Crystal record: Na2SrSeS (P3m1)

Na2SrSeS was derived from Li2SrSe2 (P-3m1; itself a constructed crystal) by replacing Li by Na, then making a 1 + 1 superlattice of Se and S (0001) planes (on the ordered crystal's own axes).

Method
HSE06: hybrid DFT (VASP), gave the structure
r2SCAN: meta-GGA DFT (VASP), relaxed for itself
RPA@r2SCAN: random-phase approximation (VASP), at the HSE06 geometry

Computing times, on virtual CPUs of a shared Intel Xeon server
Method | k-points | One run
HSE06 (VASP) | 4×4×2 | not given
r2SCAN (VASP) | 6×6×3 | not given
rSCAN (GPAW) | 6×6×3 | 83 s on 2 CPUs
SCAN0 (VASP) | 3×3×2 | not given
RPA@r2SCAN (VASP) | n/a | not given
One run is the wall time to compute the 5-atom cell from scratch, at fixed geometry with those k-points, plus any analysis of its bands, orbitals and charges, which differs between methods. Semilocal runs correct the energies, forces and stresses of HSE06 (VASP) for a coarse k-mesh, and a single run's time leaves them out. The RPA's time for a cell covers about twenty starts of its program, on the primitive cell and several k-meshes, which count as one run.

The formation energy's elemental references include the S8 molecule. The RPA's numerical error is about 5 meV per atom in a crystal with a clear gap and 15 in one without, or at times three times that, so it doesn't resolve smaller differences. The HSE06 k-mesh is coarse, which can put its gap about 0.05 eV off.

Structure
The crystal is trigonal (P3m1). Its primitive cell in extended XYZ format, in Å:
5
Lattice="4.5256 0 0 -2.2628 3.9193 0 0 0 7.392" pbc="T T T"
Na 0 2.613 2.799
Na 2.263 1.306 4.689
S 0 2.613 5.664
Se 2.263 1.306 1.701
Sr 0 0 7.323

Stability
At 0 K, PBEsol in the program VASP finds no imaginary vibration at the zone centre.

Properties
Method | Band gap (eV) | Formation energy (eV/atom) | Volume per atom (Å³) | Harmonic-mean electron mass (m_e)
HSE06 | 3.55 | −1.591 | 26.22 | 0.263
r2SCAN | 3.24 | −1.715 | 26.06 | 0.275
RPA@r2SCAN | n/a | −1.759 | n/a | n/a

In HSE06 the gap is direct; the valence edge is mainly Se p and S p; the conduction edge is mainly Na s, S s and Se s. SCAN0 typically makes a semiconductor's gap 0.7 eV too wide. The hybrid SCAN0 in the program VASP disagrees on the band gap, giving 4.56 eV.